Relaxed structures from a DFT study of the fcc Cu(111) / 4 atomic planes of CsCl-type NiAl(110) / fcc Cu(111) junction

They can include metastable forms and reference structures, such as a clean host or a free molecule. Learned potentials proposed many of the starting structures, and made any amorphous part.

The stack (Al32Cu161Ni32), relaxed in r2SCAN under constraints:
225
Lattice="6.7979 0 0 -2.0536 13.2368 0 0 0 40" pbc="T T F"
Cu 5.229 0.29 6.5
Cu 0.852 1.117 6.5
Cu 3.273 1.945 6.5
Cu 5.693 2.772 6.5
Cu 1.316 3.599 6.5
Cu 3.737 4.426 6.5
Cu -0.64 5.254 6.5
Cu 1.781 6.081 6.5
Cu 4.202 6.908 6.5
Cu -0.175 7.736 6.5
Cu 2.246 8.563 6.5
Cu 4.667 9.39 6.5
Cu 0.29 10.218 6.5
Cu 2.71 11.045 6.5
Cu -1.667 11.872 6.5
Cu 0.754 12.699 6.5
Cu 3.792 0.563 8.553
Cu 6.213 1.39 8.553
Cu 1.836 2.218 8.553
Cu 4.256 3.045 8.553
Cu -0.121 3.872 8.553
Cu 2.3 4.699 8.553
Cu 4.721 5.527 8.553
Cu 0.344 6.354 8.553
Cu 2.765 7.181 8.553
Cu 5.186 8.009 8.553
Cu 0.809 8.836 8.553
Cu 3.23 9.663 8.553
Cu -1.147 10.491 8.553
Cu 1.273 11.318 8.553
Cu 3.694 12.145 8.553
Cu -0.683 12.972 8.553
Cu 2.35 0.819 10.617
Cu 4.752 1.648 10.613
Cu 0.361 2.478 10.614
Cu 2.777 3.302 10.627
Cu 5.186 4.126 10.6
Cu 0.826 4.957 10.598
Cu 3.259 5.788 10.606
Cu 5.681 6.62 10.559
Cu 1.346 7.448 10.566
Cu 3.772 8.282 10.585
Cu -0.603 9.115 10.556
Cu 1.843 9.931 10.577
Cu 4.247 10.764 10.598
Cu -0.137 11.587 10.595
Cu 2.278 12.402 10.61
Cu 4.681 13.234 10.61
Cu -0.11 7.716 12.533
Cu -0.705 5.276 12.599
Cu 1.748 6.072 12.636
Cu 4.218 6.914 12.642
Cu 2.363 8.519 12.631
Cu 4.827 9.365 12.628
Cu 0.475 10.163 12.586
Cu 5.315 0.289 12.674
Cu 0.909 1.114 12.664
Cu 3.3 1.934 12.689
Cu 5.655 2.807 12.683
Cu 1.268 3.596 12.691
Cu 3.683 4.436 12.701
Cu 2.882 11.01 12.679
Cu -1.506 11.86 12.671
Cu 0.906 12.649 12.676
Cu -0.207 8.877 14.643
Cu 1.972 0.238 14.723
Cu -0.201 1.938 14.731
Cu -0.172 4.247 14.723
Cu 2.145 4.869 14.741
Cu -0.052 6.546 14.657
Cu 4.38 10.552 14.718
Cu -0.108 11.172 14.691
Cu 4.288 1.088 14.803
Cu 2.097 2.528 14.784
Cu 4.458 5.784 14.776
Cu 2.195 7.224 14.807
Cu 4.344 8.2 14.812
Cu 2.07 9.638 14.751
Cu 2.159 11.988 14.847
Cu 4.421 12.886 14.76
Cu 4.36 3.429 14.873
Al 0.949 3.55 16.833
Al 5.52 6.919 16.811
Al 1.012 8.484 16.79
Ni -1.259 9.403 16.848
Al -1.226 11.866 16.794
Al 3.143 0.233 16.876
Ni 0.886 1.09 16.89
Al 5.43 1.954 16.893
Ni 5.497 4.451 16.938
Al 3.248 5.21 16.902
Ni 0.989 6.007 16.882
Al 3.279 10.193 16.865
Ni 1.03 10.959 16.886
Ni 3.19 2.709 16.986
Ni 3.265 7.695 16.98
Ni 3.331 12.711 16.955
Al 6.532 0.279 18.916
Ni 4.273 1.083 18.931
Al 2.016 1.896 18.926
Ni -0.211 2.757 18.917
Al 4.339 3.581 18.939
Ni 2.078 4.379 18.92
Al -0.154 5.238 18.917
Ni 4.397 6.074 18.922
Al 2.121 6.857 18.922
Ni -0.122 7.711 18.851
Al 4.427 8.553 18.899
Ni 2.145 9.34 18.874
Al -0.108 10.179 18.864
Ni 4.444 11.034 18.863
Al 2.173 11.829 18.894
Ni -0.084 12.65 18.858
Al 3.08 0.238 20.934
Al 5.573 6.903 20.94
Al 1.035 8.516 20.919
Ni -1.214 9.387 20.924
Al 3.302 10.186 20.912
Ni 1.021 10.99 20.914
Al -1.227 11.864 20.91
Ni 3.289 12.671 20.94
Ni 0.841 1.109 20.985
Al 5.395 1.922 20.969
Ni 3.154 2.733 20.972
Al 0.926 3.577 20.972
Ni 5.494 4.412 20.972
Al 3.252 5.221 20.966
Ni 1.012 6.042 20.991
Ni 3.31 7.704 20.953
Ni 4.153 1.017 22.93
Ni 4.471 6.097 22.921
Ni 2.22 9.271 22.886
Ni 4.415 11.099 22.857
Ni -0.173 12.687 22.948
Al 6.409 0.318 22.996
Al 1.969 1.922 23.03
Ni -0.267 2.793 22.957
Al 4.316 3.563 22.997
Ni 2.104 4.368 22.973
Al -0.136 5.243 23.031
Al 2.228 6.828 23.025
Ni -0.025 7.717 22.953
Al 4.527 8.595 22.978
Al -0.083 10.194 22.991
Al 2.095 11.769 22.968
Cu 2.748 0.688 25.079
Cu 5.185 1.641 25.053
Cu 3.079 3.17 25.106
Cu 5.521 4.087 25.097
Cu 3.417 5.623 25.075
Cu -0.979 6.567 25.074
Cu -0.509 8.991 25.128
Cu 0.132 11.491 25.127
Cu 0.736 2.392 25.168
Cu 1.076 4.898 25.169
Cu 1.398 7.45 25.191
Cu 3.782 8.098 25.185
Cu 2.004 9.944 25.157
Cu 4.443 10.595 25.171
Cu 2.684 12.429 25.18
Cu -1.696 13.102 25.208
Cu 3.644 1.835 27.148
Cu 5.607 0.227 27.21
Cu 1.239 1.024 27.2
Cu 6.047 2.696 27.181
Cu 1.664 3.514 27.204
Cu 4.056 4.318 27.164
Cu -0.346 5.174 27.186
Cu 2.069 6.003 27.189
Cu 4.461 6.781 27.185
Cu 0.057 7.63 27.222
Cu 2.491 8.481 27.232
Cu 4.924 9.258 27.213
Cu 0.561 10.104 27.192
Cu 3.017 10.96 27.216
Cu -1.344 11.741 27.221
Cu 1.094 12.587 27.185
Cu 4.109 0.463 29.235
Cu 6.544 1.302 29.248
Cu 2.171 2.123 29.244
Cu 4.579 2.943 29.232
Cu 0.202 3.779 29.243
Cu 2.623 4.609 29.242
Cu 5.028 5.423 29.242
Cu -0.367 12.87 29.246
Cu 0.647 6.252 29.252
Cu 3.06 7.084 29.252
Cu 5.466 7.898 29.258
Cu 1.089 8.733 29.258
Cu 3.521 9.568 29.259
Cu -0.853 10.379 29.259
Cu 1.569 11.212 29.251
Cu 4.002 12.05 29.255
Cu 2.661 0.73 31.292
Cu 5.082 1.557 31.292
Cu 0.705 2.384 31.292
Cu 3.126 3.212 31.292
Cu 5.547 4.039 31.292
Cu 1.17 4.866 31.292
Cu 3.591 5.694 31.292
Cu -0.786 6.521 31.292
Cu 1.635 7.348 31.292
Cu 4.055 8.176 31.292
Cu -0.322 9.003 31.292
Cu 2.099 9.83 31.292
Cu 4.52 10.657 31.292
Cu 0.143 11.485 31.292
Cu 2.564 12.312 31.292
Cu -1.813 13.139 31.292
Cu 5.601 0.175 33.344
Cu 1.224 1.003 33.344
Cu 3.645 1.83 33.344
Cu 6.066 2.657 33.344
Cu 1.689 3.485 33.344
Cu 4.11 4.312 33.344
Cu -0.267 5.139 33.344
Cu 2.154 5.967 33.344
Cu 4.575 6.794 33.344
Cu 0.198 7.621 33.344
Cu 2.618 8.448 33.344
Cu 5.039 9.276 33.344
Cu 0.662 10.103 33.344
Cu 3.083 10.93 33.344
Cu -1.294 11.758 33.344
Cu 1.127 12.585 33.344

The stack (Al32Cu159Ni32), relaxed in r2SCAN under constraints:
223
Lattice="6.7979 0 0 -2.0536 13.2368 0 0 0 40" pbc="T T F"
Cu 5.229 0.29 6.5
Cu 0.852 1.117 6.5
Cu 3.273 1.945 6.5
Cu 5.693 2.772 6.5
Cu 1.316 3.599 6.5
Cu 3.737 4.426 6.5
Cu -0.64 5.254 6.5
Cu 1.781 6.081 6.5
Cu 4.202 6.908 6.5
Cu -0.175 7.736 6.5
Cu 2.246 8.563 6.5
Cu 4.667 9.39 6.5
Cu 0.29 10.218 6.5
Cu 2.71 11.045 6.5
Cu -1.667 11.872 6.5
Cu 0.754 12.699 6.5
Cu 3.792 0.563 8.553
Cu 6.213 1.39 8.553
Cu 1.836 2.218 8.553
Cu 4.256 3.045 8.553
Cu -0.121 3.872 8.553
Cu 2.3 4.699 8.553
Cu 4.721 5.527 8.553
Cu 0.344 6.354 8.553
Cu 2.765 7.181 8.553
Cu 5.186 8.009 8.553
Cu 0.809 8.836 8.553
Cu 3.23 9.663 8.553
Cu -1.147 10.491 8.553
Cu 1.273 11.318 8.553
Cu 3.694 12.145 8.553
Cu -0.683 12.972 8.553
Cu 2.345 0.83 10.602
Cu 4.755 1.664 10.603
Cu 0.37 2.479 10.597
Cu 2.798 3.307 10.602
Cu 5.228 4.147 10.608
Cu 0.851 4.971 10.61
Cu 3.28 5.794 10.605
Cu 5.705 6.635 10.601
Cu 1.34 7.448 10.595
Cu 3.765 8.267 10.59
Cu -0.593 9.11 10.575
Cu 1.82 9.927 10.589
Cu 4.228 10.753 10.577
Cu -0.15 11.587 10.588
Cu 2.257 12.41 10.594
Cu 4.666 13.229 10.591
Cu 5.278 0.288 12.641
Cu 0.882 1.076 12.632
Cu 1.296 3.565 12.644
Cu 3.737 4.397 12.649
Cu -0.069 7.756 12.645
Cu 2.371 8.536 12.641
Cu 4.812 9.355 12.583
Cu 0.439 10.22 12.632
Cu 2.827 11.035 12.637
Cu -1.567 11.822 12.627
Cu 3.291 1.925 12.678
Cu 5.688 2.782 12.675
Cu -0.616 5.288 12.665
Cu 1.843 6.096 12.663
Cu 4.238 6.887 12.675
Cu 0.84 12.681 12.657
Cu 2.153 4.678 14.638
Cu 3.499 9.63 14.591
Cu 3.859 0.559 14.743
Cu 6.248 1.44 14.678
Cu 1.783 2.146 14.706
Cu -0.239 3.976 14.717
Cu 4.568 5.457 14.706
Cu 0.428 6.443 14.694
Cu 5.256 7.89 14.671
Cu 1.088 8.896 14.687
Cu -0.921 10.35 14.672
Cu 3.86 12.178 14.664
Cu -0.604 12.895 14.673
Cu 4.16 3.016 14.796
Cu 1.49 11.338 14.759
Ni 2.833 7.172 15.527
Al -1.706 11.364 16.747
Ni 0.451 0.573 16.826
Al 5.014 1.434 16.82
Al 0.561 3.017 16.797
Al 5.047 6.47 16.823
Al 0.62 7.902 16.811
Ni 5.095 8.931 16.835
Al 2.762 9.567 16.818
Ni 0.533 10.42 16.846
Al 0.633 12.974 16.802
Ni 2.825 2.259 16.904
Ni 5.118 3.964 16.899
Al 2.894 4.827 16.867
Ni 0.558 5.442 16.882
Ni 2.828 12.154 16.859
Al 1.603 1.404 18.842
Al 1.718 6.37 18.843
Ni -0.562 7.2 18.83
Al 3.949 8.02 18.811
Al -0.576 9.676 18.834
Ni 3.958 10.491 18.79
Al 1.706 11.318 18.828
Ni -0.538 12.161 18.796
Al 4.022 12.983 18.828
Ni 3.84 0.573 18.859
Ni 6.168 2.223 18.857
Al 3.933 3.074 18.879
Ni 1.688 3.899 18.855
Al -0.563 4.716 18.894
Ni 3.996 5.544 18.949
Ni 1.67 8.852 18.896
Al -1.678 11.347 20.837
Ni 0.409 0.592 20.889
Al 4.965 1.405 20.9
Ni 2.727 2.224 20.901
Al 0.505 3.064 20.905
Ni 5.067 3.899 20.93
Al 2.82 4.704 20.934
Ni 0.585 5.532 20.946
Al 5.147 6.396 20.921
Ni 2.874 7.191 20.881
Al 0.589 7.998 20.899
Ni 5.138 8.869 20.875
Al 2.859 9.674 20.875
Ni 0.574 10.481 20.871
Ni 2.847 12.152 20.867
Al 0.591 12.966 20.863
Ni 3.976 10.591 22.802
Ni 3.725 0.502 22.857
Ni 6.102 2.284 22.878
Al 3.887 3.039 22.945
Ni 1.671 3.841 22.928
Ni 4.042 5.582 22.887
Ni -0.457 7.204 22.932
Al 4.089 8.082 22.923
Ni 1.783 8.747 22.852
Al -0.526 9.683 22.943
Al 1.659 11.258 22.92
Ni -0.603 12.164 22.864
Al 3.927 13.044 22.923
Al 1.535 1.396 22.959
Al -0.563 4.727 22.984
Al 1.797 6.307 22.975
Cu 2.345 0.188 25.009
Cu 4.774 1.142 24.98
Cu 5.101 3.589 25.042
Cu 3 5.128 25.036
Cu 5.408 6.065 25.034
Cu 0.321 1.913 25.096
Cu 2.662 2.67 25.056
Cu 0.661 4.416 25.12
Cu 0.999 6.964 25.142
Cu 3.385 7.603 25.143
Cu -0.909 8.493 25.087
Cu 1.616 9.456 25.11
Cu 4.057 10.104 25.118
Cu -0.264 10.995 25.066
Cu 2.293 11.932 25.116
Cu 4.707 12.613 25.134
Cu 0.839 0.535 27.13
Cu 3.243 1.338 27.088
Cu 5.642 2.2 27.119
Cu 1.257 3.021 27.147
Cu 3.649 3.823 27.113
Cu 6.043 4.677 27.135
Cu 1.662 5.511 27.142
Cu 4.056 6.286 27.141
Cu 0.161 9.613 27.138
Cu 0.698 12.095 27.123
Cu 3.156 12.972 27.145
Cu -0.346 7.135 27.172
Cu 2.089 7.99 27.183
Cu 4.524 8.768 27.164
Cu 2.622 10.47 27.161
Cu -1.74 11.254 27.161
Cu 6.146 0.81 29.189
Cu 1.771 1.63 29.185
Cu 4.178 2.45 29.175
Cu -0.201 3.285 29.187
Cu 2.22 4.117 29.188
Cu 4.625 4.93 29.19
Cu 0.243 5.759 29.2
Cu 2.657 6.593 29.201
Cu 5.064 7.407 29.206
Cu 0.687 8.242 29.204
Cu 3.12 9.078 29.206
Cu -1.254 9.891 29.203
Cu 1.17 10.722 29.194
Cu 3.604 11.561 29.197
Cu -0.765 12.381 29.185
Cu 1.658 13.207 29.176
Cu 2.262 0.239 31.236
Cu 4.683 1.067 31.236
Cu 0.306 1.894 31.236
Cu 2.726 2.721 31.236
Cu 5.147 3.549 31.236
Cu 0.77 4.376 31.236
Cu 3.191 5.203 31.236
Cu 5.612 6.031 31.236
Cu 1.235 6.858 31.236
Cu 3.656 7.685 31.236
Cu -0.721 8.513 31.236
Cu 1.7 9.34 31.236
Cu 4.121 10.167 31.236
Cu -0.257 10.994 31.236
Cu 2.164 11.822 31.236
Cu 4.585 12.649 31.236
Cu 0.825 0.512 33.289
Cu 3.246 1.34 33.289
Cu 5.666 2.167 33.289
Cu 1.289 2.994 33.289
Cu 3.71 3.822 33.289
Cu -0.667 4.649 33.289
Cu 1.754 5.476 33.289
Cu 4.175 6.304 33.289
Cu -0.202 7.131 33.289
Cu 2.219 7.958 33.289
Cu 4.64 8.785 33.289
Cu 0.263 9.613 33.289
Cu 2.684 10.44 33.289
Cu -1.694 11.267 33.289
Cu 0.727 12.095 33.289
Cu 3.148 12.922 33.289

The stack (Al32Cu158Ni32), relaxed in r2SCAN under constraints:
222
Lattice="6.7979 0 0 -2.0536 13.2368 0 0 0 40" pbc="T T F"
Cu 5.229 0.29 6.5
Cu 0.852 1.117 6.5
Cu 3.273 1.945 6.5
Cu 5.693 2.772 6.5
Cu 1.316 3.599 6.5
Cu 3.737 4.426 6.5
Cu -0.64 5.254 6.5
Cu 1.781 6.081 6.5
Cu 4.202 6.908 6.5
Cu -0.175 7.736 6.5
Cu 2.246 8.563 6.5
Cu 4.667 9.39 6.5
Cu 0.29 10.218 6.5
Cu 2.71 11.045 6.5
Cu -1.667 11.872 6.5
Cu 0.754 12.699 6.5
Cu 3.792 0.563 8.553
Cu 6.213 1.39 8.553
Cu 1.836 2.218 8.553
Cu 4.256 3.045 8.553
Cu -0.121 3.872 8.553
Cu 2.3 4.699 8.553
Cu 4.721 5.527 8.553
Cu 0.344 6.354 8.553
Cu 2.765 7.181 8.553
Cu 5.186 8.009 8.553
Cu 0.809 8.836 8.553
Cu 3.23 9.663 8.553
Cu -1.147 10.491 8.553
Cu 1.273 11.318 8.553
Cu 3.694 12.145 8.553
Cu -0.683 12.972 8.553
Cu 6.749 0.006 10.598
Cu 2.37 0.827 10.588
Cu 4.8 1.668 10.579
Cu 0.419 2.481 10.591
Cu 2.832 3.304 10.583
Cu 5.259 4.136 10.594
Cu 0.868 4.961 10.599
Cu 3.271 5.781 10.591
Cu 5.692 6.611 10.6
Cu 1.307 7.445 10.605
Cu 3.722 8.265 10.597
Cu -0.65 9.096 10.599
Cu 1.778 9.941 10.602
Cu 4.193 10.76 10.6
Cu -0.169 11.581 10.6
Cu 2.264 12.426 10.599
Cu 5.342 0.318 12.633
Cu 3.398 1.902 12.617
Cu 1.44 3.574 12.643
Cu 3.85 4.371 12.618
Cu 4.219 6.851 12.641
Cu 2.24 8.571 12.645
Cu 4.645 9.369 12.629
Cu -1.612 11.871 12.65
Cu 0.794 12.676 12.641
Cu 0.979 1.095 12.656
Cu 5.839 2.756 12.654
Cu -0.543 5.225 12.659
Cu 1.827 6.068 12.664
Cu -0.168 7.698 12.663
Cu 0.283 10.191 12.655
Cu 2.717 11.08 12.683
Cu 3.878 0.411 14.649
Cu 6.513 1.415 14.741
Cu 2.099 2.201 14.673
Cu 4.459 2.926 14.69
Cu 0.112 3.884 14.735
Cu 2.509 4.733 14.656
Cu 4.847 5.402 14.686
Cu 2.741 7.269 14.691
Cu 5.077 7.95 14.658
Cu 0.684 8.8 14.726
Cu 3.119 9.752 14.701
Cu -1.31 10.448 14.673
Cu 1.054 11.278 14.736
Cu 3.785 12.262 14.662
Cu 0.393 6.34 14.799
Al -0.65 12.952 16.351
Al 3.802 6.333 16.747
Al 3.627 1.438 16.794
Al 5.903 2.988 16.807
Ni 3.677 3.894 16.841
Al 1.428 4.684 16.817
Al -0.63 7.979 16.805
Ni 3.911 8.772 16.838
Al 1.669 9.678 16.794
Al 3.932 11.224 16.793
Ni 5.905 0.464 16.873
Ni 1.312 2.168 16.909
Ni -0.781 5.456 16.883
Ni 1.584 7.204 16.878
Ni -0.545 10.497 16.907
Ni 1.644 12.203 16.87
Ni 2.494 0.527 18.784
Ni 4.795 2.186 18.847
Al 2.554 3.026 18.844
Ni 2.652 5.525 18.819
Al 0.412 6.338 18.84
Ni 4.968 7.152 18.816
Ni 0.487 8.83 18.827
Al 5.021 9.639 18.849
Ni 2.759 10.477 18.815
Ni -1.762 12.129 18.782
Al 0.25 1.345 18.866
Ni 0.31 3.84 18.857
Al 4.87 4.669 18.856
Al 2.741 8.004 18.858
Al 0.489 11.315 18.868
Al 2.736 12.949 18.868
Al 3.847 11.281 20.848
Ni 5.898 0.529 20.898
Al 3.645 1.355 20.866
Ni 1.418 2.208 20.91
Al 5.973 3.019 20.887
Ni 3.733 3.833 20.906
Al 1.517 4.691 20.869
Ni -0.722 5.519 20.871
Al 3.832 6.333 20.881
Ni 1.593 7.176 20.878
Al -0.661 8.013 20.864
Ni 3.895 8.83 20.94
Al 1.6 9.649 20.853
Ni -0.699 10.466 20.937
Ni 1.576 12.121 20.903
Al -0.687 12.956 20.873
Ni 0.369 3.902 22.84
Ni 5.073 7.18 22.82
Ni 2.697 10.4 22.849
Ni 4.879 12.086 22.811
Ni 2.474 0.591 22.886
Al 0.217 1.374 22.918
Ni 4.8 2.151 22.85
Al 4.956 4.669 22.91
Ni 2.708 5.47 22.884
Al 0.486 6.374 22.917
Al 2.762 7.927 22.932
Ni 0.488 8.903 22.853
Al 0.405 11.376 22.927
Al 2.667 12.919 22.929
Al 2.581 3.029 22.979
Al 4.986 9.64 23.371
Cu 5.99 3.049 24.925
Cu 5.693 0.592 24.998
Cu 3.644 2.129 25.04
Cu 1.539 3.995 25.033
Cu -0.532 5.505 24.988
Cu 1.928 6.465 25.033
Cu -0.127 7.968 24.985
Cu 3.282 11.343 24.982
Cu -1.156 12.2 25.044
Cu 1.215 12.875 25.023
Cu 1.308 1.454 25.063
Cu 3.876 4.671 25.072
Cu 4.286 7.211 25.057
Cu 2.489 8.981 25.069
Cu 0.522 10.362 25.067
Cu 1.611 11.551 27.04
Cu 1.738 0.031 27.093
Cu 4.142 0.825 27.082
Cu -0.248 1.698 27.06
Cu 2.164 2.548 27.084
Cu 4.557 3.331 27.062
Cu 0.129 4.171 27.063
Cu 2.533 5.026 27.108
Cu 4.944 5.827 27.082
Cu 0.545 6.64 27.07
Cu 2.983 7.496 27.107
Cu 5.406 8.306 27.07
Cu 1.039 9.079 27.094
Cu 3.532 9.954 27.079
Cu -0.862 10.769 27.075
Cu 4.043 12.442 27.065
Cu 0.234 0.302 29.123
Cu 2.66 1.134 29.128
Cu 5.077 1.954 29.12
Cu 0.691 2.787 29.123
Cu 3.112 3.618 29.133
Cu 5.516 4.439 29.125
Cu 1.124 5.263 29.131
Cu 3.551 6.096 29.141
Cu -0.833 6.919 29.133
Cu 1.583 7.731 29.146
Cu 4.013 8.572 29.135
Cu -0.366 9.395 29.127
Cu 2.065 10.21 29.125
Cu 4.497 11.054 29.123
Cu 0.136 11.877 29.124
Cu 2.551 12.695 29.122
Cu 5.575 0.565 31.172
Cu 1.198 1.392 31.172
Cu 3.619 2.22 31.172
Cu 6.039 3.047 31.172
Cu 1.662 3.874 31.172
Cu 4.083 4.702 31.172
Cu -0.294 5.529 31.172
Cu 2.127 6.356 31.172
Cu 4.548 7.184 31.172
Cu 0.171 8.011 31.172
Cu 2.592 8.838 31.172
Cu 5.013 9.665 31.172
Cu 0.636 10.493 31.172
Cu 3.056 11.32 31.172
Cu -1.321 12.147 31.172
Cu 1.1 12.975 31.172
Cu 1.717 0.011 33.224
Cu 4.138 0.838 33.224
Cu -0.239 1.665 33.224
Cu 2.182 2.493 33.224
Cu 4.602 3.32 33.224
Cu 0.225 4.147 33.224
Cu 2.646 4.975 33.224
Cu 5.067 5.802 33.224
Cu 0.69 6.629 33.224
Cu 3.111 7.456 33.224
Cu -1.266 8.284 33.224
Cu 1.155 9.111 33.224
Cu 3.576 9.938 33.224
Cu -0.801 10.766 33.224
Cu 1.619 11.593 33.224
Cu 4.04 12.42 33.224

One of the parted halves (Al32Cu80Ni32), relaxed in r2SCAN with the first 32 atoms held:
144
Lattice="6.7979 0 0 -2.0536 13.2368 0 0 0 40" pbc="T T F"
Cu 5.229 0.29 6.5
Cu 0.852 1.117 6.5
Cu 3.273 1.945 6.5
Cu 5.693 2.772 6.5
Cu 1.316 3.599 6.5
Cu 3.737 4.426 6.5
Cu -0.64 5.254 6.5
Cu 1.781 6.081 6.5
Cu 4.202 6.908 6.5
Cu -0.175 7.736 6.5
Cu 2.246 8.563 6.5
Cu 4.667 9.39 6.5
Cu 0.29 10.218 6.5
Cu 2.71 11.045 6.5
Cu -1.667 11.872 6.5
Cu 0.754 12.699 6.5
Cu 3.792 0.563 8.553
Cu 6.213 1.39 8.553
Cu 1.836 2.218 8.553
Cu 4.256 3.045 8.553
Cu -0.121 3.872 8.553
Cu 2.3 4.699 8.553
Cu 4.721 5.527 8.553
Cu 0.344 6.354 8.553
Cu 2.765 7.181 8.553
Cu 5.186 8.009 8.553
Cu 0.809 8.836 8.553
Cu 3.23 9.663 8.553
Cu -1.147 10.491 8.553
Cu 1.273 11.318 8.553
Cu 3.694 12.145 8.553
Cu -0.683 12.972 8.553
Cu 6.711 0.003 10.612
Cu 2.332 0.82 10.601
Cu 4.764 1.654 10.608
Cu 0.391 2.493 10.604
Cu 2.814 3.306 10.59
Cu 5.252 4.136 10.59
Cu 0.894 4.974 10.588
Cu 3.307 5.799 10.582
Cu 5.724 6.623 10.581
Cu 1.347 7.46 10.589
Cu 3.756 8.281 10.594
Cu -0.627 9.098 10.595
Cu 1.798 9.934 10.604
Cu 4.205 10.76 10.607
Cu -0.183 11.576 10.6
Cu 2.241 12.409 10.612
Cu 3.276 1.918 12.639
Cu 3.806 4.407 12.605
Cu -0.515 5.234 12.6
Cu 1.911 6.109 12.632
Cu 4.316 6.915 12.623
Cu -0.055 7.705 12.636
Cu 0.372 10.176 12.638
Cu 5.238 0.265 12.682
Cu 0.858 1.127 12.659
Cu 5.722 2.753 12.669
Cu 1.375 3.611 12.67
Cu 2.364 8.561 12.672
Cu 4.759 9.38 12.654
Cu 2.776 11.032 12.688
Cu -1.644 11.866 12.677
Cu 0.76 12.652 12.655
Cu 4.877 5.494 14.558
Cu 3.661 0.515 14.685
Cu 1.778 2.284 14.731
Cu 4.172 3.003 14.688
Cu -0.147 3.809 14.738
Cu 2.435 4.801 14.669
Cu 0.511 6.249 14.695
Cu 5.417 8 14.693
Cu 0.97 8.757 14.717
Cu -1.003 10.512 14.674
Cu 1.331 11.225 14.725
Cu -0.741 13.042 14.706
Cu 6.107 1.351 14.754
Cu 3.022 7.234 14.777
Cu 3.41 9.692 14.764
Cu 3.691 12.149 14.828
Al 0.03 7.307 16.83
Al 2.332 8.868 16.841
Al 4.674 10.597 16.836
Al 0.259 12.203 16.792
Al 4.68 0.639 16.856
Ni 2.42 1.401 16.909
Al 0.153 2.326 16.856
Al 2.373 3.868 16.874
Ni 0.077 4.84 16.937
Al 4.563 5.625 16.906
Ni 2.259 6.342 16.914
Ni 4.554 8.117 16.932
Ni 0.111 9.759 16.868
Ni 2.466 11.351 16.924
Ni -1.955 13.099 16.909
Ni 4.701 3.142 16.996
Al 1.208 0.643 18.898
Ni 5.764 1.481 18.921
Al 3.493 2.28 18.914
Ni 1.231 3.116 18.939
Al 5.77 3.972 18.946
Ni 3.479 4.756 18.939
Al 1.212 5.595 18.939
Ni 5.747 6.454 18.917
Al 3.47 7.24 18.899
Ni 1.22 8.078 18.898
Al -1.017 8.925 18.876
Ni 3.532 9.732 18.891
Al 1.296 10.554 18.875
Ni -0.928 11.403 18.864
Al 3.635 12.228 18.876
Ni 1.394 13.035 18.875
Al 4.574 0.637 20.937
Ni 2.323 1.47 20.932
Ni 4.608 3.121 20.949
Ni 2.37 6.426 20.947
Ni 4.656 8.081 20.904
Al 2.404 8.908 20.933
Ni 0.156 9.735 20.896
Al 4.71 10.568 20.915
Ni 2.463 11.393 20.881
Al 0.219 12.22 20.92
Ni 4.772 13.052 20.901
Al 0.069 2.295 20.973
Al 2.35 3.947 20.984
Ni 0.092 4.775 20.976
Al 4.629 5.603 20.969
Al 0.112 7.256 20.958
Ni 3.566 9.742 22.842
Ni -0.937 11.391 22.836
Ni 1.361 13.044 22.849
Ni 5.705 1.457 22.88
Ni 1.202 3.118 22.908
Ni 3.494 4.778 22.909
Ni 5.778 6.431 22.894
Ni 1.272 8.09 22.87
Al 1.162 0.629 23.08
Al 3.455 2.287 23.098
Al 5.743 3.943 23.111
Al 1.238 5.608 23.11
Al 3.526 7.266 23.087
Al -0.982 8.916 23.069
Al 1.314 10.569 23.059
Al 3.611 12.215 23.062

One of the parted halves (Cu80), relaxed in r2SCAN with the first 32 atoms held:
80
Lattice="6.7979 0 0 -2.0536 13.2368 0 0 0 40" pbc="T T F"
Cu 4.485 0.74 31.291
Cu 0.108 1.567 31.291
Cu 2.529 2.394 31.291
Cu 4.95 3.222 31.291
Cu 0.573 4.049 31.291
Cu 2.994 4.876 31.291
Cu 5.414 5.704 31.291
Cu 1.037 6.531 31.291
Cu 3.458 7.358 31.291
Cu -0.919 8.186 31.291
Cu 1.502 9.013 31.291
Cu 3.923 9.84 31.291
Cu -0.454 10.667 31.291
Cu 1.967 11.495 31.291
Cu 4.388 12.322 31.291
Cu 0.011 13.149 31.291
Cu 0.627 0.185 33.344
Cu 3.048 1.013 33.344
Cu 5.469 1.84 33.344
Cu 1.092 2.667 33.344
Cu 3.513 3.495 33.344
Cu 5.934 4.322 33.344
Cu 1.557 5.149 33.344
Cu 3.977 5.977 33.344
Cu -0.4 6.804 33.344
Cu 2.021 7.631 33.344
Cu 4.442 8.458 33.344
Cu 0.065 9.286 33.344
Cu 2.486 10.113 33.344
Cu 4.907 10.94 33.344
Cu 0.53 11.768 33.344
Cu 2.951 12.595 33.344
Cu 4.417 0.744 25.173
Cu 0.04 1.571 25.174
Cu 2.461 2.399 25.171
Cu 4.882 3.226 25.175
Cu 0.505 4.054 25.174
Cu 2.926 4.881 25.173
Cu 5.347 5.708 25.174
Cu 0.97 6.534 25.174
Cu 3.391 7.362 25.174
Cu -0.987 8.19 25.174
Cu 1.435 9.017 25.175
Cu 3.856 9.844 25.174
Cu -0.522 10.671 25.174
Cu 1.899 11.498 25.174
Cu 4.32 12.325 25.173
Cu -0.057 13.152 25.173
Cu 0.559 0.192 27.2
Cu 2.979 1.019 27.2
Cu 5.401 1.847 27.201
Cu 1.024 2.674 27.2
Cu 3.444 3.501 27.201
Cu 5.867 4.329 27.201
Cu 1.489 5.156 27.201
Cu 3.91 5.983 27.201
Cu -0.468 6.81 27.201
Cu 1.954 7.638 27.202
Cu 4.374 8.465 27.201
Cu -0.003 9.292 27.201
Cu 2.419 10.119 27.202
Cu 4.84 10.947 27.201
Cu 0.462 11.773 27.201
Cu 2.883 12.602 27.201
Cu 5.921 0.466 29.246
Cu 1.543 1.293 29.246
Cu 3.964 2.12 29.246
Cu -0.412 2.948 29.246
Cu 2.008 3.775 29.246
Cu 4.43 4.602 29.246
Cu 0.052 5.43 29.247
Cu 2.474 6.257 29.247
Cu 4.894 7.085 29.247
Cu 0.517 7.912 29.247
Cu 2.938 8.74 29.247
Cu -1.439 9.567 29.247
Cu 0.981 10.393 29.246
Cu 3.402 11.222 29.247
Cu -0.975 12.048 29.246
Cu 1.445 12.876 29.246
